Relaxed structures: amorphous Hf79Nb21 oxide

A learned potential made each cell by melting and quenching, and DFT then relaxed it at 0 K.

A cell of the glass, with its volume free (Hf25Nb6O65), relaxed in r2SCAN+rVV10:
96
Lattice="10.6349 0 0 0 10.6349 0 0 0 10.6349" pbc="T T T"
O 8.499 5.11 0.249
O 0.571 10.089 0.179
O 4.883 1.778 0.316
O 8.975 8.574 0.333
O 1.859 3.56 0.427
O 9.557 2.338 0.47
O 5.264 7.448 0.539
O 2.557 1.088 0.856
O 2.678 6.013 1.041
O 0.524 7.544 1.041
Hf 6.155 0.375 1.123
Nb 3.555 2.971 1.122
Hf 7.148 4.388 1.51
Hf 2.582 7.866 1.728
O 5.112 4.128 1.85
Nb 9.899 8.755 1.907
O 6.898 9.277 1.986
O 7.224 2.294 2.095
O 9.794 0.145 2.156
Hf 1.27 0.464 2.209
O 4.129 9.248 2.257
Nb 5.776 7.854 2.372
Hf 9.236 2.201 2.541
O 6.566 6.137 2.64
O 1.183 9.15 2.664
O 8.795 4.194 2.799
O 5.361 0.907 2.932
O 3.147 3.416 3
O 3.988 6.916 3.068
O 9.126 7.598 3.103
O 0.528 2.027 3.445
O 0.744 5.094 3.566
Hf 4.547 5.067 3.619
O 2.453 0.366 3.873
Hf 9.635 5.817 3.929
Hf 4.325 10.238 4.022
Hf 6.486 2.094 4.219
O 8.388 1.413 4.275
O 6.157 4.032 4.331
O 5.748 8.686 4.258
Hf 1.682 3.603 4.492
O 3.248 4.75 5.172
O 5.033 1.188 5.315
O 8.794 4.793 5.446
O 1.569 8.948 5.437
Hf 1.036 0.334 5.462
O 5.369 6.082 5.632
O 10.115 6.949 5.608
O 9.831 10.086 5.671
O 2.432 2.107 5.933
O 4.077 9.6 5.986
O 7.215 2.604 6.16
O 0.775 4.191 6.18
O 7.587 7.177 6.227
Hf 5.856 8.096 6.191
Hf 6.898 4.674 6.259
Hf 8.627 1.118 6.399
O 10.51 1.768 6.413
Hf 9.092 8.431 6.657
O 7.397 9.935 6.658
O 1.912 6.726 6.947
Hf 3.98 0.79 6.992
Hf 3.646 5.563 7.019
Nb 2.424 8.541 7.003
Hf 10.004 5.369 7.06
O 1.979 0.066 7.192
O 4.202 7.545 7.252
O 5.269 4.216 7.56
Hf 1.335 2.718 7.692
O 8.146 4.739 7.892
O 5.712 1.076 8.127
O 9.591 7.107 8.122
O 2.54 4.312 8.183
O 8.563 1.592 8.428
O 6.214 8.36 8.373
O 3.725 9.697 8.45
O 10.501 3.898 8.541
O 3.235 1.806 8.642
O 1.257 8.862 8.584
O 9.145 9.622 8.602
Hf 6.992 10.23 8.772
O 0.698 1.312 9.078
Hf 5.225 2.865 9.112
O 3.692 6.413 9.239
Nb 4.586 8.133 9.511
Hf 8.753 3.687 9.551
O 0.81 6.149 9.567
Hf 2.217 10.631 9.576
Hf 10.499 7.942 9.697
Hf 9.671 0.589 9.974
Nb 2.285 5.186 10.06
O 6.815 3.367 10.179
O 5.539 9.853 10.236
O 4.101 4.06 10.255
O 7.713 0.424 10.533
O 2.972 8.781 10.609

A cell of the glass, with its volume free (Hf26Nb6O67), relaxed in r2SCAN+rVV10:
99
Lattice="10.7905 0 0 0 10.7905 0 0 0 10.7905" pbc="T T T"
O 1.449 8.339 0.025
O 7.966 1.286 0.217
Hf 1.219 2.844 0.24
O 8.117 9.005 0.242
Hf 4.34 4.618 0.326
O 1.955 0.671 0.484
Hf 9.566 5.374 0.555
O 3.175 2.977 0.686
O 3.005 6.182 0.816
O 6.319 4.012 0.944
O 4.816 0.786 1.037
O 7.932 6.404 1.08
Hf 8.874 10.672 1.225
O 3.91 8.89 1.425
O 5.597 6.921 1.519
Hf 1.777 9.467 1.515
O 0.128 5.845 1.869
O 0.195 2.638 1.965
O 0.072 10.456 2.238
O 8.558 4.393 2.334
Nb 4.933 10.222 2.325
O 6.873 10.158 2.287
O 4.541 4.855 2.406
Hf 6.698 5.369 2.4
Hf 3.814 7.015 2.562
O 8.537 1.318 2.947
O 1.861 8.021 2.888
O 2.966 10.695 2.913
Hf 1.272 1.234 3.1
O 2.661 2.577 3.428
Hf 9.409 3.164 3.638
Hf 0.698 6.52 3.583
O 2.634 5.804 3.729
O 5.234 0.363 4.015
O 5.772 6.329 4.049
O 9.744 7.648 4.047
O 4.475 8.68 4.002
Hf 3.627 4.066 4.08
Hf 7.316 0.305 4.19
O 10.733 1.866 4.594
O 10.675 4.692 4.573
O 5.409 3.517 4.688
O 7.247 9.104 4.704
O 1.617 0.219 4.86
O 8.086 3.304 5.065
Hf 3.496 10.417 5.066
O 9.071 10.516 5.122
Hf 5.792 7.789 5.353
Nb 9.073 8.526 5.467
O 1.096 6.684 5.607
O 2.449 4.148 5.892
O 0.11 9.29 5.921
Nb 10.774 0.459 5.966
O 6.776 1.112 6.048
O 7.653 7.118 5.973
O 3.757 1.16 6.268
Hf 6.473 3.173 6.269
Nb 0.664 4.9 6.398
O 2.877 9.072 6.461
O 5.569 9.687 6.85
O 4.837 7.096 7.026
O 9.564 1.322 7.14
Hf 1.252 7.977 7.146
Hf 2.744 2.521 7.219
O 9.572 4.631 7.177
O 9.715 7.612 7.202
O 4.564 3.51 7.327
O 6.684 4.926 7.328
O 1.297 0.723 7.383
O 0.761 3.24 7.437
Hf 8.287 6.118 7.558
Nb 6.765 0.206 7.762
O 0.987 6.007 7.951
Hf 4.735 5.398 8.104
O 7.455 2.3 8.247
Hf 4.137 8.975 8.246
O 8.15 9.876 8.156
Hf 9.678 2.892 8.322
O 0.411 9.237 8.501
O 2.709 7.623 8.638
O 5.532 0.568 9.105
O 7.854 7.225 9.096
O 2.483 2.15 9.211
O 3.188 5.007 9.337
O 3.163 10.48 9.264
Hf 1.073 0.152 9.36
Hf 9.441 8.655 9.418
O 10.753 1.913 9.704
O 5.384 8.663 9.68
O 5.661 5.747 9.824
O 5.056 2.887 9.869
O 8.696 4.017 9.895
Hf 1.656 6.441 10.042
O 10.233 6.872 10.095
Nb 3.948 1.328 10.227
Hf 7.08 2.821 10.266
O 0.608 4.591 10.423
O 10.17 10.311 10.464
Hf 6.625 7.54 10.675

A cell of the glass, with its volume free (Hf25Nb6O65), relaxed in r2SCAN+rVV10:
96
Lattice="10.644 0 0 0 10.644 0 0 0 10.644" pbc="T T T"
O 7.577 0.608 0.096
Hf 5.397 0.938 0.321
O 6.082 2.806 0.269
O 3.098 10.073 0.325
O 0.548 4.449 0.441
O 1.536 1.648 0.817
O 5.56 9.634 1.05
O 2.697 6.926 1.128
O 3.005 4.046 1.185
Nb 3.885 8.382 1.197
O 5.543 5.304 1.355
Nb 8.341 1.602 1.52
Hf 1.374 10.364 1.606
O 9.825 0.433 1.666
O 8.501 3.586 1.746
O 7.755 7.904 1.742
Hf 1.449 5.592 2.011
O 4.25 1.546 2.08
O 10.374 6.493 2.224
O 6.702 0.935 2.413
Hf 2.499 2.511 2.382
O 5.127 7.708 2.477
O 2.828 9.229 2.601
Hf 6.538 9.399 2.862
O 0.26 9.086 3.046
Hf 6.023 5.929 3.113
O 1.248 0.963 3.26
O 1.316 3.961 3.28
Hf 9.151 7.607 3.32
O 8.84 1.862 3.616
O 8.029 5.656 3.563
O 8.45 9.653 3.612
O 6.359 3.44 3.827
O 2.091 6.66 3.781
Hf 5.174 1.817 3.947
Hf 10.055 0.292 3.986
O 5.246 10.327 4.07
Hf 8.348 3.745 4.158
O 6.82 7.737 4.244
O 3.313 2.645 4.265
O 4.528 5.453 4.334
Hf 1.835 8.826 4.415
O 3.885 8.151 5.072
Hf 1.496 3.222 5.214
O 10.139 4.077 5.284
Nb 3.238 6.362 5.29
O 9.326 7.44 5.292
O 2.66 10.391 5.385
O 0.168 9.745 5.529
O 0.232 1.632 5.577
Hf 4.623 9.9 5.913
O 4.832 1.324 5.979
O 1.554 7.655 6.015
O 2.15 4.897 6.128
O 7.726 3.71 6.167
Hf 7.396 7.413 6.158
O 6.82 10.586 6.338
O 5.882 5.999 6.69
Hf 1.325 0.493 6.819
O 2.437 2.273 6.91
Hf 10.47 8.105 6.948
O 5.736 8.53 7.057
Hf 9.575 4.462 7.189
O 8.183 5.955 7.3
O 10.606 6.118 7.286
O 3.475 6.645 7.337
O 8.452 8.648 7.389
Nb 6.7 4.504 7.638
O 5.326 3.293 7.841
O 3.21 10.356 7.819
Hf 4.153 1.693 7.869
O 0.455 9.744 8.05
Nb 7.231 10.162 8.005
Hf 1.799 5.711 8.081
O 8.694 0.633 8.164
Hf 5.067 7.152 8.434
O 0.44 3.982 8.497
O 8.216 3.942 8.79
O 5.635 0.437 8.857
O 0.984 1.326 8.857
O 1.335 7.485 8.851
O 2.939 4.569 9.298
O 5.764 5.462 9.272
Hf 2.183 9.235 9.264
O 6.605 8.235 9.383
Hf 9.979 0.396 9.695
O 3.891 8.048 9.782
O 3.732 2.167 9.86
Hf 1.674 3 9.915
O 9.046 9.156 9.955
O 8.818 6.179 10.228
O 9.585 2.243 10.469
Nb 8.031 7.805 10.503
Hf 4.708 4.183 10.584
Hf 9.255 4.224 10.632
O 0.673 9.685 10.551

A cell of the glass, with its volume free (Hf26Nb6O67), relaxed in r2SCAN+rVV10:
99
Lattice="10.6568 0 0 0 10.6568 0 0 0 10.6568" pbc="T T T"
O 5.148 4.478 0.105
O 3.411 6.678 0.134
O 7.745 2.314 0.36
O 7.866 5.779 0.506
O 9.999 0.269 0.637
O 0.032 5.012 0.676
Hf 1.109 6.922 0.694
Hf 7.938 0.192 0.769
Hf 0.911 1.597 0.813
O 4.313 1.03 0.97
Hf 5.694 2.573 1.145
Hf 8.713 3.994 1.122
Hf 7.806 7.631 1.352
O 1.962 3.199 1.569
Hf 4.272 5.561 1.593
Hf 3.293 9.849 1.685
O 10.142 2.734 1.836
O 9.941 7.416 1.847
O 5.711 7.015 1.934
O 6.71 1.117 2.126
O 2.263 8.155 2.077
O 2.116 5.675 2.191
O 7.524 9.438 2.241
O 2.048 0.678 2.338
O 4.366 3.589 2.31
O 7.08 3.996 2.402
Nb 0.631 4.309 2.575
O 9.407 4.948 2.908
O 4.726 9.279 2.89
Hf 3.05 2.362 3.204
O 7.727 6.761 3.279
Hf 6.196 10.517 3.644
O 4.207 5.883 3.667
O 4.646 1.344 3.784
Hf 9.785 7.019 3.882
Nb 5.688 7.473 3.901
O 1.171 3.084 3.955
Hf 2.362 7.015 3.954
Nb 7.643 4.735 4.192
O 0.739 5.617 4.198
O 0.825 8.209 4.297
O 7.169 1.255 4.74
O 6.665 8.779 4.655
O 8.813 3.298 4.754
O 6.144 3.714 4.902
O 3.419 3.382 5.028
O 4.014 7.927 5.053
O 6.238 6.09 5.198
O 8.863 5.773 5.379
O 9.309 8.278 5.411
O 9.757 0.427 5.507
Hf 5.391 1.919 5.71
O 2.172 10.019 5.69
O 5.193 10.578 5.654
Hf 1.455 3.962 5.835
Hf 4.616 4.987 5.755
O 2.682 5.783 5.795
Nb 8.639 1.813 5.897
Hf 0.299 9.501 6.021
Hf 3.835 9.477 6.543
O 1.149 2.214 6.553
Hf 9.423 6.965 6.982
O 0.699 7.71 7.025
O 6.957 1.664 7.113
O 4.815 3.377 7.052
O 0.245 5.194 7.081
O 9.217 2.72 7.479
Hf 2.121 6.394 7.688
O 3.539 0.497 7.806
O 7.457 7.137 7.77
O 0.547 10.558 7.884
O 2.314 4.152 7.959
O 3.074 8.151 7.994
O 9.289 8.949 8.001
O 4.291 5.895 8.078
O 5.402 9.24 8.179
Hf 1.794 1.544 8.293
O 6.681 4.382 8.494
Hf 7.38 9.119 8.804
Hf 7.756 2.385 8.879
Hf 4.362 3.88 8.91
O 9.434 6.179 8.912
Hf 0.118 4.483 9.063
O 8.519 0.439 9.193
Nb 7.574 5.819 9.231
Hf 4.467 7.709 9.393
O 3.278 2.285 9.543
O 1.354 6.024 9.507
Nb 10.38 9.919 9.531
Hf 4.551 0.481 9.614
O 5.719 2.219 9.574
O 0.56 2.605 9.662
O 8.838 4.011 9.68
O 6.471 7.467 9.992
O 1.547 0.251 10.082
O 0.582 8.444 10.167
O 6.384 10.365 10.231
O 8.564 8.899 10.514
O 3.857 9.341 10.478
